Relaxed surfaces of AuN5O14 (P21/c)

Miller indices refer to the conventional cell with roughly a = 7.4 Å, b = 7.8 Å, c = 9.0 Å, beta = 118.7°. A slab's termination, or an adsorbate's site, needn't be the most stable one. Unless it was free, the lattice is the bulk crystal's, which may come from another functional.

A (10-2) slab (6 Au, 30 N and 84 O atoms), relaxed in r2SCAN+rVV10:
120
Lattice="7.9827 0 0 0 13.4393 0 0 0 30.5277" pbc="T T F"
O 7.006 4.801 7.042
O 5.463 11.432 7.178
O 3.947 12.89 7.749
O 0.226 6.391 7.913
N 7.461 5.424 7.961
N 4.778 12.047 7.972
O 0.736 8.944 8.109
N 0.022 9.634 8.634
O 7.234 10.319 9.066
O 7.081 4.973 9.188
O 5.019 11.683 9.268
O 1.915 11.294 9.423
O 2.283 4.829 9.728
O 5.042 0.91 10.003
O 6.895 7.664 10.023
O 5.175 8.939 10.335
O 6.687 2.247 10.394
N 2.136 10.659 10.447
N 1.972 4.088 10.627
Au 7.871 6.01 10.695
Au 4.069 12.737 10.662
N 5.982 1.375 10.843
N 5.9 8.092 10.819
O 1.531 9.652 10.791
O 2.544 3.101 11.03
O 0.815 4.362 11.325
O 3.095 11.058 11.267
O 6.757 10.982 11.645
O 5.26 4.464 11.672
O 5.806 7.619 11.939
O 6.053 0.891 11.968
O 3.097 0.308 12.096
O 0.782 7.031 12.18
O 3.653 5.716 12.441
O 0.31 12.345 12.369
N 7.401 11.534 12.524
O 0.74 1.712 12.589
N 4.562 4.914 12.553
O 3.163 8.386 12.67
N 7.942 2.409 12.98
N 3.943 9.09 13.052
N 3.387 13.334 13.346
O 7.175 3.111 13.389
N 0.487 6.62 13.426
O 4.719 9.797 13.435
O 4.283 12.527 13.507
O 7.558 5.833 13.59
O 4.851 4.431 13.786
O 7.052 11.161 13.763
O 2.069 10.636 14.032
O 1.816 3.953 14.09
O 2.7 0.405 14.21
O 1.186 7.117 14.292
O 7.049 0.394 14.627
O 4.868 7.092 14.648
O 5.334 1.669 14.94
O 6.575 8.376 14.965
N 2.005 3.364 15.14
N 1.905 10.082 15.108
Au 3.959 5.408 15.276
Au 7.95 12.154 15.251
N 5.997 0.759 15.388
N 5.896 7.48 15.42
O 1.343 2.453 15.587
O 2.583 9.185 15.563
O 3.058 3.729 15.901
O 0.877 10.47 15.879
O 5.177 10.445 16.236
O 6.691 3.718 16.318
O 5.808 0.17 16.438
O 6.06 6.926 16.495
O 0.86 13.131 16.742
O 3.061 6.401 16.765
O 3.567 11.729 16.938
O 0.291 5.035 17.021
O 3.184 1.012 17.138
O 0.728 7.765 17.093
N 4.478 10.942 17.102
N 7.379 4.227 17.181
N 3.951 1.713 17.547
N 7.935 8.472 17.476
O 4.732 2.411 17.939
O 7.154 9.176 17.857
N 3.41 6.028 18.004
N 0.57 12.648 17.975
O 7.644 11.846 18.087
O 4.301 5.217 18.159
O 4.774 10.531 18.348
O 7.088 3.814 18.432
O 2.061 3.232 18.56
O 1.814 9.943 18.589
O 2.766 6.58 18.883
O 1.269 13.098 18.855
O 4.807 13.2 19.203
O 7.086 6.503 19.261
O 6.535 1.022 19.498
N 1.991 2.748 19.685
O 5.522 7.91 19.736
N 1.909 9.47 19.708
Au 3.88 11.552 19.833
N 5.963 0.035 19.9
Au 0.078 4.825 19.866
O 2.696 1.876 20.133
N 6.127 6.903 20.081
O 1.184 8.623 20.193
O 1.051 3.213 20.525
O 2.903 9.898 20.505
O 6.274 12.733 20.799
O 5.906 6.268 21.104
O 1.028 5.879 21.26
O 3.09 12.589 21.34
O 3.243 7.243 21.461
N 4.014 7.928 21.894
O 4.727 8.618 22.418
N 0.787 5.515 22.556
O 4.217 11.171 22.615
N 3.47 12.138 22.566
O 7.938 4.672 22.779
O 1.472 6.13 23.35
O 3.015 12.761 23.486

A (011) slab (4 Au, 20 N and 56 O atoms), relaxed in r2SCAN+rVV10 with the first 31 atoms held:
80
Lattice="7.5758 0 0 -3.1929 11.3302 0 0 0 26.6628" pbc="T T F"
N 1.474 2.105 11.152
O 4.603 8.738 11.313
N -2.061 9.521 11.497
O 3.712 5.772 11.654
O 3.878 3.601 12.042
O 1.293 1.396 12.127
O -0.291 7.122 12.067
N 3.323 4.651 12.298
O -1.221 5.134 12.281
O -1.506 9.769 12.549
O 6.192 2.257 12.775
N -0.473 6.142 12.768
O 2.386 7.764 12.932
O 3.225 10.828 12.936
O 2.412 4.829 13.082
N -0.595 2.73 13.41
N 1.596 8.395 13.41
O 3.974 0.631 13.738
O -0.032 5.963 13.883
O 0.807 9.027 13.888
O 0.194 3.204 14.045
N 3.666 10.649 14.052
O 4.699 7.022 14.271
O 0.031 0.327 14.538
N 3.063 0.81 14.522
O 5.093 4.064 14.692
O 2.507 1.859 14.777
O 3.484 9.668 14.753
O -0.519 11.019 15.166
N 5.254 7.269 15.322
O -1.41 8.052 15.506
O 3.361 5.117 7.174
O 2.927 7.733 7.297
N 3.679 8.185 7.996
O 0.913 6.272 8.215
N 3.708 4.922 8.315
O 4.646 1.388 8.597
O 4.482 8.693 8.593
O 4.445 5.976 8.843
N -0.072 6.44 8.901
O 3.5 3.973 9.021
O 1.857 9.77 8.99
O -0.672 7.493 9.068
O -0.504 5.334 9.521
N 5.225 1.654 9.623
O 6.132 2.444 9.789
N 1.714 9.078 9.991
O 2.238 1.631 10.152
O 2.191 7.969 10.153
O -1.671 10.181 10.384
Au 5.382 5.558 10.571
Au 0.004 11.269 10.597
O 4.867 1.003 10.768
O 1.027 3.214 10.975
O 0.996 9.548 11.006
N 4.887 3.347 15.655
O 5.31 2.221 15.815
O 2.208 7.253 15.784
O 1.462 4.525 16.027
Au 3.171 5.56 16.216
Au -2.193 11.215 16.24
O 4.855 6.614 16.438
O 1.069 8.885 16.621
O 4.128 3.827 16.659
N 1.514 7.786 16.85
O 0.127 3.123 16.964
N 1.091 3.853 17.125
O 6.904 0.095 17.301
O 3.9 9.255 17.711
O 3.09 1.274 17.777
O 1.428 7.129 17.858
N 3.31 10.288 17.941
O -1.27 10.761 17.995
O 1.71 4.016 18.159
N 2.739 0.306 18.512
O 5.431 2.023 18.547
O 2.373 10.464 18.687
N 4.426 2.405 18.913
O 3.107 0.151 19.645
O 3.738 3.047 19.557

A (11-2) slab (6 Au, 30 N and 84 O atoms), relaxed in r2SCAN+rVV10 with the first 77 atoms held:
120
Lattice="11.0053 0 0 3.5923 11.2099 0 0 0 30.4973" pbc="T T F"
O 6.103 8.513 11.595
N 3.171 6.901 11.741
N 6.947 1.342 11.789
O 6.768 0.145 11.867
O 12.896 6.505 11.869
O 8.978 4 11.983
N 3.783 0.309 12.16
O 4.069 1.436 12.509
O 3.957 6.342 12.477
O 11.08 8.485 12.622
O 7.156 5.976 12.732
N 1.674 3.968 12.845
Au 7.177 3.968 12.845
O 11.567 4.07 12.791
O 2.786 3.865 12.899
O 7.198 1.959 12.959
O 6.866 10.66 13.068
O 10.396 1.593 13.214
O 10.285 6.499 13.181
N 10.571 7.626 13.531
O 5.375 3.935 13.708
O 1.458 1.43 13.821
O 7.586 7.79 13.824
N 11.183 1.034 13.949
N 7.407 6.593 13.902
O 13.745 8.614 14.127
O 11.842 10.632 14.096
O 4.912 8.541 14.253
O 10.438 8.109 14.639
O 12.722 5.84 14.711
N 3.789 8.369 14.687
O 10.917 0.18 14.777
Au 2.773 0.277 14.816
N 8.276 0.277 14.816
O 5.634 0.375 14.855
N 5.349 3.395 14.945
O 7.422 5.924 14.921
O 9.706 3.655 14.993
O 4.226 3.223 15.379
O 8.301 1.132 15.536
O 6.399 3.151 15.504
N 1.732 5.171 15.73
N 8.961 10.73 15.683
O 1.553 3.974 15.808
O 7.681 10.334 15.81
O 3.763 7.829 15.924
N 9.573 4.138 16.101
O 9.748 10.171 16.418
O 9.859 5.265 16.451
O 2.272 1.104 16.564
O 6.352 7.899 16.732
O 12.946 9.805 16.673
O 8.576 7.694 16.841
N 7.464 7.797 16.787
Au 12.967 7.797 16.787
O 1.983 5.788 16.9
O 9.064 3.279 17.009
O 5.07 10.328 17.123
O 5.181 5.422 17.155
N 1.763 0.245 17.472
O 11.165 7.764 17.649
O 9.784 0.409 17.765
O 7.248 5.259 17.763
N 13.197 10.422 17.843
N 5.967 4.863 17.89
O 3.035 3.251 18.037
O 4.938 1.233 18.069
O 7.11 1.16 18.194
O 1.631 0.728 18.58
N 5.987 0.988 18.629
O 5.702 4.009 18.719
O 7.507 9.669 18.652
N 3.061 4.106 18.757
Au 8.563 4.106 18.757
O 11.425 4.204 18.796
N 11.139 7.224 18.886
O 13.212 9.753 18.862
O 13.227 7.159 7.325
N 12.784 7.675 8.317
O 12.835 8.836 8.659
O 12.144 6.784 9.153
O 8.145 8.909 9.241
O 10.22 8.693 9.782
N 8.941 8.42 10.01
O 6.129 6.861 10.09
O 7.998 4.952 10.247
O 10.167 4.833 10.395
O 6.898 2.026 10.79
N 9.035 4.643 10.793
N 6.201 7.685 10.849
Au 11.547 7.626 10.852
O 3.44 7.767 10.926
O 8.65 7.703 10.972
O 7.507 11.035 11.06
O 10.021 7.083 19.333
O 12.193 6.942 19.42
O 3.099 4.965 19.472
N 11.166 3.376 19.653
O 7.217 7.803 19.724
N 7.45 8.991 19.677
O 9.886 2.975 19.788
O 5.949 0.434 19.858
O 0.949 2.852 20.41
O 8.051 4.952 20.485
O 10.818 0.394 20.649
N 9.703 0.482 20.617
O 4.07 2.401 20.583
Au 4.112 0.403 20.692
O 8.585 0.58 20.657
O 7.664 9.599 20.843
O 7.312 2.933 21.025
N 7.498 4.089 21.384
O 2.289 0.427 21.479
O 4.324 4.22 21.724
N 4.354 3.01 21.785
O 7.248 4.58 22.449
O 4.595 2.309 22.734
N 5.757 11.088 22.728
O 4.598 11.02 23.091
O 6.748 10.748 23.318
